Relaxed structures: amorphous La38Ti31Hf17Si14 oxide

A learned potential made each cell by melting and quenching, and DFT then relaxed it at 0 K.

A cell of the glass, with its volume free (Hf6La14O65Si5Ti11), relaxed in r2SCAN+rVV10:
101
Lattice="11.1237 0 0 0 11.1237 0 0 0 11.1237" pbc="T T T"
O 2.74 1.459 0.004
Ti 6.682 2.051 0.13
La 4.936 9.534 0.121
O 6.827 5.833 0.157
O 9.218 3.871 0.429
O 9.303 7.094 0.582
O 10.126 1.139 0.873
O 1.734 3.718 1.039
Ti 5.179 6.009 0.991
Si 10.879 6.967 0.971
O 4.268 4.445 1.085
Hf 10.832 2.953 1.332
Si 2.757 0.825 1.477
O 2.318 6.41 1.462
O 2.831 10.3 1.487
O 11.005 5.495 1.803
O 6.847 2.372 1.905
La 0.067 10.355 1.891
O 0.258 8.08 2.034
O 8.714 10.019 2
La 8.336 5.368 2.069
O 4.695 7.443 2.129
O 1.326 1.298 2.204
Ti 1.702 4.917 2.35
O 6.08 10.002 2.29
O 3.824 1.418 2.568
O 9.394 3.065 2.814
O 6.105 5.361 2.751
Si 7.48 9.331 2.837
O 7.45 7.715 2.898
La 2.535 8.226 3.184
La 5.235 3.272 3.362
O 0.595 3.486 3.423
La 8.442 1.046 3.521
O 2.93 3.892 3.759
Hf 5.749 7.058 3.937
O 10.517 10.925 4.078
Hf 2.015 1.794 4.208
O 2.149 10.765 4.21
La 4.795 10.765 4.222
O 1.856 6.107 4.271
O 8.733 4.959 4.4
O 7.556 9.911 4.38
Ti 10.113 3.767 4.464
O 4.439 8.504 4.468
O 6.465 1.628 4.741
Si 2.956 5.071 4.932
O 4.482 5.636 4.859
O 0.792 8.53 4.95
O 3.665 1.682 5.28
Ti 0.582 10.352 5.304
O 9.508 2.33 5.38
O 6.782 7.028 5.663
O 0.88 1.371 5.821
O 10.925 4.977 5.798
Ti 0.234 6.86 5.768
O 9.722 7.452 6.293
O 2.74 4.618 6.435
O 5.721 10.659 6.404
Ti 6.508 1.095 6.533
La 7.766 8.948 6.654
La 8.492 5.381 6.75
O 10.538 10.35 6.788
O 8.177 0.539 6.921
Hf 10.129 1.276 7.126
O 6.579 4.121 7.225
O 1.008 6.817 7.349
O 2.22 9.831 7.306
La 4.975 6.115 7.36
La 3.075 1.017 7.599
O 4.439 8.228 7.575
O 5.403 1.805 7.859
O 9.957 3.223 7.895
La 1.028 4.394 8.025
O 7.109 6.828 8.217
Si 3.363 9.158 8.284
O 0.731 1.02 8.39
La 0.22 8.804 8.567
Ti 5.954 3.327 8.725
O 2.625 2.905 8.786
O 9.043 8.593 9.045
O 4.042 10.373 9.128
O 9.477 0.937 9.221
O 4.752 4.555 9.184
O 9.238 5.379 9.239
O 2.47 8.281 9.391
O 7.546 2.942 9.742
Ti 9.332 3.637 9.718
O 2.303 5.228 9.912
Ti 11.092 1.008 10
Hf 7.962 7.028 9.985
O 0.005 2.956 10.303
O 0.026 10.321 10.538
O 5.123 2.491 10.556
Hf 3.281 3.434 10.589
Ti 2.459 6.82 10.634
O 0.544 7.157 10.689
O 6.925 8.604 10.707
La 8.568 10.247 10.663
O 4.295 7.077 10.783
O 6.637 0.311 10.97

A cell of the glass, with its volume free (Hf6La14O65Si5Ti11), relaxed in r2SCAN+rVV10:
101
Lattice="11.0866 0 0 0 11.0866 0 0 0 11.0866" pbc="T T T"
O 4.908 6.144 0.057
O 5.584 0.982 0.238
O 7.762 2.423 0.308
O 2.819 4.243 0.432
O 0.381 10.485 0.619
O 7.823 10.636 0.705
O 5.584 8.638 0.75
O 2.124 8.323 0.934
Ti 1.105 3.983 1.098
O 3.358 10.687 1.14
O 0.596 5.777 1.193
O 9.662 8.3 1.191
O 1.707 2.079 1.34
O 10.135 1.7 1.378
O 7.221 6.441 1.39
Si 8.786 2.566 1.559
O 8.867 4.163 1.629
Ti 1.869 9.987 1.707
Ti 5.588 7.081 1.839
La 9.468 6.265 2.236
La 5.641 10.606 2.326
La 9.494 10.45 2.373
O 4.407 5.99 2.839
O 8.26 1.815 2.905
La 2.203 6.812 2.943
O 0.644 3.744 2.986
O 0.592 0.292 3.228
Ti 1.421 1.904 3.179
O 5.826 8.168 3.245
O 3.148 1.227 3.409
O 1.989 9.08 3.362
O 5.692 1.961 3.464
O 7.591 10.318 3.503
Si 4.226 2.243 4.068
O 3.676 3.739 4.058
O 0.047 6.191 4.123
Ti 7.351 2.578 4.32
O 8.394 6.656 4.45
O 9.968 8.884 4.405
O 6.501 4.28 4.623
O 9.021 3.718 4.685
O 5.075 10.36 4.778
Hf 4.609 5.437 4.887
Hf -0.001 4.232 4.952
La 7.163 8.764 4.982
O 1.21 2.429 5.075
O 3.156 6.736 5.145
La 1.046 10.103 5.148
Ti 10.151 7.313 5.361
Ti 7.979 5.131 5.494
O 4.242 1.716 5.662
O 7.436 1.883 5.915
Si 4.472 0.07 5.998
O 1.394 4.878 6.145
O 6.024 6.573 6.075
O 9.839 5.466 6.259
O 0.305 8.18 6.477
O 3.008 10.604 6.492
O 4.109 4.362 6.563
Hf 2.413 3.167 6.777
O 8.916 7.752 6.871
O 5.577 0.198 7.225
O 7.527 4.72 7.198
O 8.21 10.385 7.239
O 11.024 10.78 7.243
O 6.112 8.817 7.294
La 2.186 6.723 7.409
O 0.362 2.8 7.486
La 5.69 2.861 7.573
Si 5.887 7.191 7.601
Ti 9.874 9.297 7.553
La 9.276 1.708 7.688
Si 6.683 10.255 7.866
O 3.222 1.865 8.054
Hf 8.975 5.953 8.26
O 4.435 7.048 8.267
Hf 2.107 10.913 8.377
O 2.319 4.384 8.598
O 11.062 6.125 8.627
O 7.021 6.794 8.71
O 9.352 4.007 8.794
O 7.211 1.677 8.869
Hf 0.309 4.144 8.94
O 1.732 9.009 8.864
O 9.735 8.885 9.221
O 3.704 10.748 9.447
O 6.705 10.17 9.459
O 1.369 1.088 9.743
O 5.01 3.858 9.688
O 9.67 0.843 9.852
O 2.476 6.593 9.939
Ti 3.666 5.207 10.181
O 8.928 6.254 10.305
La 3.851 8.623 10.262
La 0.335 7.696 10.538
Ti 7.162 0.781 10.553
La 3.515 1.773 10.65
O 0.188 3.325 10.749
La 7.116 4.701 10.794
La 7.811 8.401 10.772
Ti 11.046 1.081 10.911

A cell of the glass, with its volume free (Hf6La12O62Si5Ti11), relaxed in r2SCAN+rVV10:
96
Lattice="10.8832 0 0 0 10.8832 0 0 0 10.8832" pbc="T T T"
Hf 5.121 1.932 0.019
O 8.26 9.378 0.027
Hf 8.609 7.315 0.323
O 8.785 5.262 0.401
O 6.259 0.477 0.532
O 10.747 3.153 0.451
O 4.629 8.921 0.458
O 6.291 3.483 0.634
O 10.503 7.833 0.568
O 3.339 4.912 0.671
O 5.658 6.036 0.73
Hf 3.973 7.08 1.01
O 8.823 0.78 1.187
O 1.919 7.135 1.408
O 4.156 2.575 1.627
La 8.474 3.095 1.733
La 1.171 4.852 1.847
O 1.558 0.844 2.095
Hf 5.059 4.42 2.091
O 7.871 7.5 2.099
Ti 7.14 0.105 2.28
La 1.018 9.292 2.295
O 4.236 6.258 2.903
La 3.88 0.692 2.999
O 7.023 1.684 3.047
O 5.706 10.212 3.045
O 6.959 4.827 3.06
O 3.154 8.825 3.132
O 9.997 3.102 3.502
O 1.976 3.417 3.479
Ti 7.294 6.592 3.502
O 8.193 9.963 3.549
O 10.564 0.15 3.775
O 0.714 6.024 3.806
Hf 0.747 1.864 3.858
O 4.781 3.658 4.078
O 10.388 8.569 4.115
Ti 4.207 7.73 4.226
O 6.085 7.696 4.371
Si 9.561 9.966 4.41
O 8.736 6.307 4.554
O 2.273 0.659 4.78
Ti 10.596 6.899 4.998
O 4.876 1.011 5.245
La 8.712 4.023 5.396
La 6.572 9.977 5.446
Ti 5.255 2.743 5.513
La 2.194 4.74 5.463
O 3.644 6.604 5.493
O 4.186 9.29 5.715
O 0.662 2.585 5.862
O 9.153 10.188 5.941
O 10.561 5.206 6.182
O 1.129 7.182 6.162
Ti 3.127 10.805 6.209
O 6.881 2.857 6.388
O 3.989 3.354 6.781
O 9.686 7.607 6.874
O 1.861 9.78 6.935
O 9.272 2.079 7.007
O 7.436 5.522 7.141
Si 0.004 2.316 7.328
O 6.962 8.468 7.259
O 6.697 0.405 7.489
La 3.12 7.766 7.501
O 3.497 1.007 7.701
Ti 0.206 6.244 7.68
Ti 8.084 7.053 7.661
La 10.611 9.816 7.811
O 1.987 5.505 7.891
Ti 7.647 1.841 7.968
O 0.585 1.083 8.172
Si 3.972 2.463 8.164
O 0.146 3.605 8.306
O 0.804 7.852 8.716
O 4.449 5.278 8.772
O 9.579 6.045 8.815
O 5.486 2.443 8.893
O 4.107 9.464 8.912
O 8.362 0.515 9.329
O 8.27 3.255 9.277
La 6.475 9.614 9.259
O 3.037 3.021 9.406
O 7.412 7.268 9.521
La 6.545 4.96 9.593
Ti 2.918 5.057 9.573
Hf 9.956 4.291 9.845
O 3.05 7.006 9.978
O 0.877 5.528 10.299
Si 3.561 9.743 10.415
O 10.585 10.566 10.387
Ti 1.184 7.414 10.508
La 1.31 1.339 10.588
O 3.621 0.474 10.739
Si 9.032 10.815 10.712
O 2.018 9.366 10.772

A cell of the glass, with its volume free (Hf6La14O65Si5Ti11), relaxed in r2SCAN+rVV10:
101
Lattice="11.1633 0 0 0 11.1633 0 0 0 11.1633" pbc="T T T"
O 6.946 3.841 0.102
O 9.017 1.735 0.442
Si 5.488 4.433 0.395
O 8.13 7.381 0.686
O 11.099 5.783 0.795
O 5.464 5.953 0.949
La 2.354 10.44 1.095
O 5.928 10.556 1.25
La 8.711 4.953 1.35
O 2.343 6.302 1.304
O 4.759 3.302 1.353
O 1.826 3.12 1.532
La 6.968 1.635 1.613
O 9.952 8.735 1.977
La 10.773 1.53 2.28
Hf 1.019 5.048 2.439
O 3.829 9.232 2.441
Ti 3.374 3.032 2.509
Ti 8.389 8.038 2.622
O 6.405 8.324 2.582
O 0.757 10.574 2.585
O 10.444 3.985 2.7
La 4.212 6.864 2.806
Ti 5.473 9.91 2.836
O 7.346 3.7 2.935
O 8.644 0.963 3.025
O 3.346 1.185 3.04
O 2.988 4.711 3.194
O 8.739 6.421 3.187
O 0.457 6.562 3.548
O 5.84 0.341 3.79
La 0.204 8.847 3.997
O 4.641 3.006 4.243
O 8.679 9.085 4.282
O 5.208 5.672 4.407
Ti 4.411 1.25 4.558
O 10.955 1.363 4.63
Hf 6.512 4.126 4.701
O 1.12 4.05 4.854
La 10.141 5.285 4.944
O 2.708 7.485 4.9
O 4.722 9.181 5.067
La 8.676 0.926 5.235
La 3.338 5.002 5.596
O 7.936 5.192 5.552
O 2.769 1.754 5.695
O 6.902 2.322 5.663
Si 3.267 8.73 5.745
Hf 0.775 2.421 5.934
O 10.267 7.501 5.933
O 2.274 10.038 5.911
O 4.723 0.259 6.333
Hf 8.707 8.784 6.26
O 10.171 10.254 6.427
O 6.784 8.024 6.46
O 10.008 2.986 6.575
Ti 5.715 9.487 6.7
O 5.55 4.411 6.751
O 7.398 10.433 6.831
Ti 2.997 0.484 7.036
O 1.181 6.1 7.281
O 3.783 8.389 7.29
O 0.997 0.916 7.428
O 1.689 3.518 7.633
La 7.288 5.945 7.597
O 9.848 5.326 7.659
Ti 0.266 10.395 7.731
La 6.084 2.481 7.804
Ti 10.723 7.051 7.876
Si 9.575 3.736 7.971
O 0.865 8.648 8.01
O 3.466 5.341 8.063
Si 1.832 4.997 8.232
O 9.045 7.937 8.156
O 7.998 3.753 8.322
O 3.809 1.55 8.458
O 5.589 9.876 8.52
O 8.414 1.017 8.572
O 2.612 10.608 8.668
Ti 7.27 10.796 8.906
Hf 2.655 8.658 9.104
O 10.451 3.083 9.195
O 5.692 6.606 9.241
O 10.512 10.579 9.271
Si 4.297 5.831 9.384
O 10.97 6.855 9.642
Ti 4.335 0.119 9.73
O 6.077 0.81 9.804
O 1.587 4.922 9.835
Hf 9.929 1.316 9.965
O 3.252 6.906 10.012
La 2.047 2.536 10.089
O 4.517 4.411 10.191
O 7.852 9.75 10.213
O 3.958 9.538 10.483
O 1.374 8.486 10.829
La 9.919 8.612 10.793
O 0.522 1.124 11.01
Ti 1.324 6.515 10.995
O 3.53 0.983 11.066
La 6.098 8.301 11.121

A cell of the glass, with its volume free (Hf6La14O65Si5Ti11), relaxed in r2SCAN+rVV10:
101
Lattice="11.1657 0 0 0 11.1657 0 0 0 11.1657" pbc="T T T"
O 10.654 8.077 0.15
O 4.34 0.984 0.24
O 9.732 5.536 0.553
O 7.542 7.353 0.652
La 10.437 3.021 0.766
O 6.784 4.571 0.776
O 2.349 10.052 0.811
O 2.244 2.61 0.903
La 6.425 2.17 1.112
O 4.902 8.7 1.217
Hf 7.015 9.106 1.173
La 2.773 6.508 1.387
O 11.126 0.751 1.584
O 8.848 9.85 1.704
Hf 8.05 5.766 1.832
Ti 10.438 8.224 1.959
O 1.091 4.631 2.11
O 8.624 1.491 2.255
Si 2.289 3.553 2.259
O 3.696 4.351 2.294
La 2.976 0.417 2.407
O 0.793 7.363 2.479
Ti 9.876 11.161 2.595
O 9.167 4.246 2.667
O 5.359 0.833 2.858
O 9.297 7.143 2.941
Si 4.792 8.562 2.861
O 10.936 9.654 3.087
O 4.285 7.059 3.182
O 6.358 8.919 3.221
O 3.717 9.598 3.425
O 2.045 2.537 3.478
O 6.736 2.997 3.47
O 7.04 6.029 3.571
Hf 8.782 2.675 3.848
La 10.968 5.533 3.953
La 5.084 4.902 4.239
O 9.771 0.749 4.396
Ti 5.96 1.493 4.441
La 1.714 8.84 4.394
O 1.757 0.107 4.54
O 10.663 3.217 4.488
O 1.834 6.49 4.748
La 7.711 7.841 4.851
Hf 0.831 1.783 5.015
O 4.683 2.372 5.186
O 10.276 7.453 5.595
O 6.462 11.144 5.552
O 7.877 2.162 5.653
O 3.288 4.71 5.869
O 5.547 6.964 6.136
Si 2.13 5.789 6.18
O 3.49 9.302 6.214
O 6.434 4.37 6.293
O 9.131 9.695 6.337
Hf 9.077 0.605 6.394
O 9.247 4.604 6.403
O 0.687 9.456 6.427
O 1.957 2.374 6.528
O 0.597 5.314 6.638
Si 10.454 8.759 6.623
O 10.988 0.984 6.731
O 8.102 6.831 6.994
Ti 7.969 3.553 7.114
Ti 4.351 8.116 7.143
Si 6.108 10.931 7.148
Ti 9.953 6.185 7.202
La 2.319 11.128 7.221
O 2.723 6.868 7.257
La 4.131 3.166 7.444
Ti 6.434 5.916 7.455
O 5.986 9.312 7.46
O 4.81 0.565 7.683
O 7.548 0.176 7.887
O 9.083 2.206 7.911
O 10.249 8.014 8.054
La 0.479 3.256 8.297
O 4.843 5.367 8.311
O 7.265 4.278 8.639
O 2.451 4.58 8.658
O 10.113 5.592 8.881
O 4.047 8.019 8.944
La 7.939 8.797 8.916
O 2.637 1.876 9.133
Ti 3.071 6.203 9.162
O 6.741 6.743 9.187
O 2.068 10.213 9.206
Ti 9.025 1.122 9.502
O 9.4 10.519 9.64
O 10.741 1.626 9.951
O 4.954 3.299 10.201
Hf 5.936 5.165 10.188
O 1.664 6.689 10.331
La 4.091 9.901 10.382
O 0.448 4.312 10.466
Ti 10.964 6.015 10.487
Ti 3.451 2.348 10.623
O 6.622 9.925 10.621
La 0.428 10.318 10.675
O 8.229 2.006 10.816
O 4.181 5.963 10.764

A cell of the glass, with its volume free (Hf6La14O65Si5Ti11), relaxed in r2SCAN+rVV10:
101
Lattice="11.1926 0 0 0 11.1926 0 0 0 11.1926" pbc="T T T"
O 3.904 2.668 0.176
O 8.16 0.361 0.312
O 1.246 4.305 0.321
O 3.02 10.312 0.322
La 5.354 6.776 0.478
O 2.024 7.261 0.535
La 10.421 10.582 0.479
Hf 8.353 2.308 0.613
O 10.598 7.895 0.596
Ti 0.239 2.654 0.72
O 6.137 4.604 0.887
La 6.758 10.127 1.479
O 10.104 1.542 1.611
Ti 1.818 5.547 1.602
Ti 2.842 9.022 1.597
O 8.835 4.366 1.662
La 2.967 1.116 1.884
O 3.692 5.57 1.901
O 4.558 8.445 1.86
O 0.029 5.944 2.066
O 5.276 0.702 2.157
O 7.111 2.57 2.19
O 9.21 9.445 2.315
Ti 7.239 4.656 2.408
O 0.989 2.688 2.497
O 1.15 8.564 2.544
O 0.773 11.19 2.45
Hf 10.39 7.831 2.686
O 6.816 6.403 2.911
Si 5.862 1.931 3.038
O 4.715 3.107 3.093
O 3.007 10.051 3.081
Ti 11.042 1.455 3.449
O 1.929 5.065 3.454
Ti 3.791 4.727 3.627
O 6.705 9.773 3.63
O 9.353 6.557 3.873
Ti 1.098 9.939 3.935
O 9.59 2.385 3.974
La 10.849 4.585 4.14
O 7.492 4.319 4.323
La 4.915 8.508 4.272
O 6.533 1.494 4.426
O 10.867 8.702 4.502
O 11.041 0.065 4.745
O 2.886 0.958 4.737
O 4.702 5.849 4.652
Hf 7.638 6.347 4.891
La 8.553 9.952 4.99
O 0.813 2.537 5.113
O 3.299 3.642 5.24
Hf 7.987 2.515 5.407
Si 2.391 2.338 5.471
O 2.01 9.516 5.508
O 6.822 8.039 5.587
O 4.695 9.924 6.069
O 8.739 0.839 6.211
O 9.58 3.657 6.285
O 0.354 5.567 6.288
O 9.166 6.979 6.485
Hf 3.079 10.954 6.546
O 7.145 5.529 6.815
La 0.428 7.988 6.752
O 6.653 2.781 6.89
La 4.922 4.459 6.867
O 2.559 1.838 7.039
La 10.968 1.082 7.063
O 10.039 9.709 7.105
Ti 10.614 4.533 7.435
O 4.708 6.677 7.636
Si 8.293 6.295 7.653
La 5.63 8.811 7.898
O 1.615 10.659 7.944
O 7.338 10.397 8.027
O 2.721 5.014 8.123
O 2.371 8.074 8.122
O 0.286 3.192 8.239
La 6.365 1.345 8.542
Ti 9.058 10.182 8.528
O 4.189 10.808 8.483
O 9.26 5.351 8.575
O 7.609 7.409 8.655
Ti 3.365 6.571 8.792
O 4.742 3.012 8.869
O 9.829 0.441 9.13
La 2.398 3.063 9.34
Hf 2.739 9.688 9.441
O 0.396 6.669 9.665
O 4.041 8.134 9.904
O 9.134 9.02 10.003
O 4.371 5.298 10.163
Si 7.873 8.011 10.186
O 0.91 9.277 10.314
O 6.898 2.67 10.41
O 6.548 8.829 10.578
Ti 5.205 3.646 10.685
O 9.958 3.126 10.815
Si 0.7 7.747 10.808
La 9.927 5.469 10.994
O 1.204 1.463 11.077
O 7.981 6.767 11.179
